Relaxed surfaces of Tl3VS4 (I-43m)

Miller indices refer to the conventional cell with roughly a = 7.5 Å. A slab's termination, or an adsorbate's site, needn't be the most stable one. Unless it was free, the lattice is the bulk crystal's, which may come from another functional.

A (110) slab (12 S, 9 Tl and 3 V atoms), relaxed in r2SCAN+rVV10:
24
Lattice="6.4975 0 0 -2.1658 6.1259 0 0 0 30.4755" pbc="T T F"
Tl 3.972 1.076 7.714
S 1.317 2.072 8.187
S 4.259 3.013 9.815
V 2.104 3.125 9.876
S 1.491 5.191 9.988
Tl -1.902 6.065 10
S 1.458 2.113 11.675
Tl 4.376 1.593 12.507
Tl 0.091 4.636 12.665
S 3.662 5.175 13.479
V 0.03 0.079 15.238
S 2.188 0.085 15.238
S -0.687 2.106 15.238
Tl 2.255 3.111 15.238
S 3.662 5.175 16.996
Tl 0.091 4.636 17.811
Tl 4.376 1.593 17.968
S 1.458 2.113 18.8
S 1.491 5.191 20.488
Tl -1.902 6.065 20.476
V 2.104 3.125 20.599
S 4.259 3.013 20.66
S 1.317 2.072 22.289
Tl 3.972 1.076 22.761

A (100) slab (12 S, 9 Tl and 3 V atoms), relaxed in r2SCAN+rVV10:
24
Lattice="7.5026 0 0 0 7.5026 0 0 0 24.5496" pbc="T T F"
S 6.251 1.252 7.355
S 1.252 6.251 7.355
V 0 0 8.534
Tl 3.751 0 8.513
Tl 0 3.751 8.513
Tl 3.751 3.751 8.718
S 1.277 1.277 9.771
S 6.226 6.226 9.771
S 4.996 2.506 11.038
S 2.506 4.996 11.038
Tl 0 0 12.275
Tl 3.751 0 12.275
Tl 0 3.751 12.275
V 3.751 3.751 12.275
S 2.506 2.506 13.511
S 4.996 4.996 13.511
S 6.226 1.277 14.779
S 1.277 6.226 14.779
Tl 3.751 3.751 15.832
V 0 0 16.016
Tl 3.751 0 16.037
Tl 0 3.751 16.037
S 1.252 1.252 17.195
S 6.251 6.251 17.195

A (111) slab (20 S, 15 Tl and 5 V atoms), relaxed in r2SCAN+rVV10 with the first 16 atoms held:
40
Lattice="10.6103 0 0 5.3052 9.1888 0 0 0 26.095" pbc="T T F"
S 10.61 2.031 11.612
S 7.064 8.173 11.612
S 14.157 8.173 11.612
V 0 0 12.33
Tl 5.305 0 12.33
Tl 2.653 4.594 12.33
Tl 7.958 4.594 12.33
S 10.61 6.126 12.318
S 3.547 2.048 13.777
S 7.064 2.048 13.777
S 5.305 5.094 13.777
S 0 0 14.483
V 5.305 3.063 14.495
Tl 10.61 3.063 14.495
Tl 7.958 7.657 14.495
Tl 13.263 7.657 14.495
Tl 13.156 4.431 6.547
S 5.236 5.022 7.347
S 3.53 1.928 7.359
S 7.067 1.972 7.362
V 5.32 2.958 7.996
Tl 7.896 7.563 8.416
Tl 13.253 7.845 8.495
S 10.554 8.115 9.444
S 8.865 5.051 9.459
S 12.437 5.138 9.469
Tl 7.985 1.795 10.089
Tl 2.642 1.671 10.173
S 5.319 2.97 10.196
Tl 5.255 5.884 10.198
V 10.612 6.068 10.159
S 12.404 5.09 15.848
S 10.613 8.2 15.844
S 8.815 5.094 15.858
Tl 3.208 1.102 16.619
Tl 8.053 2.225 16.619
Tl 4.648 5.86 16.624
V 10.612 6.13 16.613
S 5.305 3.064 16.674
S 10.619 6.137 18.651

A (110) slab (16 S, 12 Tl and 4 V atoms), relaxed in r2SCAN+rVV10 with the first 12 atoms held:
32
Lattice="6.4975 0 0 -2.1658 6.1259 0 0 0 35.7806" pbc="T T F"
V 0 0 15.238
S 2.154 0 15.238
S -0.718 2.031 15.238
Tl 2.166 3.063 15.238
S 3.614 5.111 16.996
Tl 4.332 1.531 17.89
Tl 0 4.594 17.89
S 1.448 2.048 18.784
Tl 0 0 20.543
V 2.166 3.063 20.543
S 4.32 3.063 20.543
S 1.448 5.094 20.543
Tl 3.966 1.043 7.713
S 1.308 2.03 8.178
S 4.243 2.969 9.826
V 2.087 3.083 9.872
S 1.474 5.148 9.977
Tl -1.928 6.03 9.989
S 1.428 2.074 11.668
Tl 4.341 1.536 12.522
Tl 0.05 4.598 12.638
S 3.624 5.103 13.478
S 1.458 2.04 22.302
Tl 4.382 1.535 23.143
Tl 0.009 4.599 23.259
S 3.594 5.136 24.113
S -0.692 2.085 25.804
Tl 2.403 2.967 25.792
V 6.419 0.02 25.909
S -0.089 6.032 25.954
S 3.474 5.093 27.603
Tl -0.366 4.106 28.068
